Relaxed crystal structures

MgCoGa4 (Pmma), relaxed in r2SCAN+rVV10:
{"group": "Pmma", "cell": {"a": 7.761, "b": 3.746, "c": 6.44}, "sites": [["Mg", "2e", 0.25, 0, 0.4065], ["Co", "2e", 0.25, 0, 0.8084], ["Ga", "2a", 0, 0, 0], ["Ga", "2f", 0.25, 0.5, 0.0688], ["Ga", "4j", 0.0663, 0.5, 0.685]]}

KCoGa6 (P4/mmm), relaxed in r2SCAN+rVV10:
{"group": "P4/mmm", "cell": {"a": 4.286, "c": 8.113}, "sites": [["K", "1a", 0, 0, 0], ["Co", "1b", 0, 0, 0.5], ["Ga", "2h", 0.5, 0.5, 0.1555], ["Ga", "4i", 0, 0.5, 0.3396]]}

KCoGa4 (Pmma), relaxed in r2SCAN+rVV10:
{"group": "Pmma", "cell": {"a": 7.745, "b": 3.897, "c": 7.92}, "sites": [["K", "2e", 0.25, 0, 0.4232], ["Co", "2e", 0.25, 0, 0.8477], ["Ga", "2a", 0, 0, 0], ["Ga", "2f", 0.25, 0.5, 0.0753], ["Ga", "4j", 0.0735, 0.5, 0.7686]]}

K2Co3Ga13 (Pmma), relaxed in r2SCAN+rVV10:
{"group": "Pmma", "cell": {"a": 7.81, "b": 3.845, "c": 21.434}, "sites": [["K", "2e", 0.25, 0, 0.1569], ["K", "2e", 0.25, 0, 0.5308], ["Co", "2e", 0.25, 0, 0.9468], ["Co", "2e", 0.25, 0, 0.7358], ["Co", "2e", 0.25, 0, 0.3728], ["Ga", "2a", 0, 0, 0], ["Ga", "2f", 0.25, 0.5, 0.0255], ["Ga", "4j", 0.0638, 0.5, 0.9082], ["Ga", "2e", 0.25, 0, 0.8413], ["Ga", "4j", 0.063, 0.5, 0.775], ["Ga", "2f", 0.25, 0.5, 0.6584], ["Ga", "4i", 0.0023, 0, 0.3167], ["Ga", "2f", 0.25, 0.5, 0.2883], ["Ga", "4j", 0.0765, 0.5, 0.4046]]}

K2Co3Ga13 (Pmma), relaxed in PBEsol:
{"group": "Pmma", "cell": {"a": 7.84, "b": 3.826, "c": 21.467}, "sites": [["K", "2e", 0.25, 0, 0.1576], ["K", "2e", 0.25, 0, 0.5307], ["Co", "2e", 0.25, 0, 0.9467], ["Co", "2e", 0.25, 0, 0.7352], ["Co", "2e", 0.25, 0, 0.3734], ["Ga", "2a", 0, 0, 0], ["Ga", "2f", 0.25, 0.5, 0.0255], ["Ga", "4j", 0.0636, 0.5, 0.9079], ["Ga", "2e", 0.25, 0, 0.8409], ["Ga", "4j", 0.0631, 0.5, 0.7744], ["Ga", "2f", 0.25, 0.5, 0.6575], ["Ga", "4i", 0.0017, 0, 0.3178], ["Ga", "2f", 0.25, 0.5, 0.2893], ["Ga", "4j", 0.0753, 0.5, 0.4064]]}

Cs2Co3Ga13 (Pmma), relaxed in r2SCAN+rVV10:
{"group": "Pmma", "cell": {"a": 7.844, "b": 3.917, "c": 22.487}, "sites": [["Cs", "2e", 0.25, 0, 0.151], ["Cs", "2e", 0.25, 0, 0.5305], ["Co", "2e", 0.25, 0, 0.948], ["Co", "2e", 0.25, 0, 0.7443], ["Co", "2e", 0.25, 0, 0.3596], ["Ga", "2a", 0, 0, 0], ["Ga", "2f", 0.25, 0.5, 0.0218], ["Ga", "4j", 0.0704, 0.5, 0.913], ["Ga", "2e", 0.25, 0, 0.8462], ["Ga", "4j", 0.0693, 0.5, 0.7802], ["Ga", "2f", 0.25, 0.5, 0.6694], ["Ga", "4i", 0.0013, 0, 0.3064], ["Ga", "2f", 0.25, 0.5, 0.2791], ["Ga", "4j", 0.0792, 0.5, 0.387]]}

KCoGa5 (Cmcm), relaxed in r2SCAN+rVV10:
{"group": "Cmcm", "cell": {"a": 3.831, "b": 20.095, "c": 7.703}, "sites": [["K", "4c", 0, 0.1808, 0.25], ["Co", "4c", 0, 0.942, 0.25], ["Ga", "4a", 0, 0, 0], ["Ga", "4c", 0, 0.8238, 0.25], ["Ga", "4c", 0, 0.5319, 0.25], ["Ga", "8f", 0, 0.4048, 0.0687]]}

KCo4Ga5 (P4/nmm), relaxed in r2SCAN+rVV10:
{"group": "P4/nmm", "origin": 1, "cell": {"a": 3.985, "c": 21.541}, "sites": [["K", "2c", 0, 0.5, 0.4044], ["Co", "2c", 0, 0.5, 0.067], ["Co", "2c", 0, 0.5, 0.9332], ["Co", "2c", 0, 0.5, 0.2022], ["Co", "2c", 0, 0.5, 0.7986], ["Ga", "2a", 0, 0, 0], ["Ga", "4f", 0, 0, 0.1343], ["Ga", "4f", 0, 0, 0.2712]]}

Rb2Co3Ga13 (Pmma), relaxed in r2SCAN+rVV10:
{"group": "Pmma", "cell": {"a": 7.827, "b": 3.887, "c": 21.909}, "sites": [["Rb", "2e", 0.25, 0, 0.1535], ["Rb", "2e", 0.25, 0, 0.5304], ["Co", "2e", 0.25, 0, 0.9476], ["Co", "2e", 0.25, 0, 0.7403], ["Co", "2e", 0.25, 0, 0.3659], ["Ga", "2a", 0, 0, 0], ["Ga", "2f", 0.25, 0.5, 0.0237], ["Ga", "4j", 0.0669, 0.5, 0.9106], ["Ga", "2e", 0.25, 0, 0.844], ["Ga", "4j", 0.0662, 0.5, 0.7784], ["Ga", "2f", 0.25, 0.5, 0.6643], ["Ga", "4i", 0.0025, 0, 0.3107], ["Ga", "2f", 0.25, 0.5, 0.283], ["Ga", "4j", 0.0784, 0.5, 0.3946]]}

Rb2Co3Ga13 (Pmma), relaxed in r2SCAN:
{"group": "Pmma", "cell": {"a": 7.862, "b": 3.911, "c": 22.064}, "sites": [["Rb", "2e", 0.25, 0, 0.1529], ["Rb", "2e", 0.25, 0, 0.5306], ["Co", "2e", 0.25, 0, 0.9477], ["Co", "2e", 0.25, 0, 0.741], ["Co", "2e", 0.25, 0, 0.3643], ["Ga", "2a", 0, 0, 0], ["Ga", "2f", 0.25, 0.5, 0.0232], ["Ga", "4j", 0.0678, 0.5, 0.9111], ["Ga", "2e", 0.25, 0, 0.8445], ["Ga", "4j", 0.0672, 0.5, 0.7789], ["Ga", "2f", 0.25, 0.5, 0.6654], ["Ga", "4i", 0.0021, 0, 0.3098], ["Ga", "2f", 0.25, 0.5, 0.2819], ["Ga", "4j", 0.0795, 0.5, 0.3926]]}

Rb2Co3Ga13 (Cmcm), relaxed in r2SCAN+rVV10:
{"group": "Cmcm", "cell": {"a": 3.901, "b": 44.316, "c": 7.819}, "sites": [["Rb", "4c", 0, 0.0754, 0.25], ["Rb", "4c", 0, 0.7685, 0.25], ["Co", "4c", 0, 0.9741, 0.25], ["Co", "4c", 0, 0.8716, 0.25], ["Co", "4c", 0, 0.1812, 0.25], ["Ga", "4a", 0, 0, 0], ["Ga", "4c", 0, 0.5116, 0.25], ["Ga", "8f", 0, 0.4559, 0.0671], ["Ga", "4c", 0, 0.923, 0.25], ["Ga", "8f", 0, 0.3908, 0.067], ["Ga", "4c", 0, 0.3344, 0.25], ["Ga", "8f", 0, 0.1529, 0.0044], ["Ga", "4c", 0, 0.6392, 0.25], ["Ga", "8f", 0, 0.6936, 0.0775]]}

Rb2Co3Ga13 (Amm2), relaxed in r2SCAN+rVV10:
{"group": "Amm2", "cell": {"a": 3.863, "b": 22.865, "c": 7.874}, "sites": [["Rb", "4d", 0, 0.0886, 0.472], ["Co", "2a", 0, 0, 0.9683], ["Co", "4d", 0, 0.2012, -0.0146], ["Ga", "2b", 0.5, 0, 0.1553], ["Ga", "4e", 0.5, 0.0527, 0.8276], ["Ga", "4d", 0, 0.1003, 0.0206], ["Ga", "4e", 0.5, 0.1714, 0.1673], ["Ga", "4e", 0.5, 0.1635, 0.8044], ["Ga", "4e", 0.5, 0.2759, -0.0253], ["Ga", "4d", 0, 0.2607, 0.2182]]}
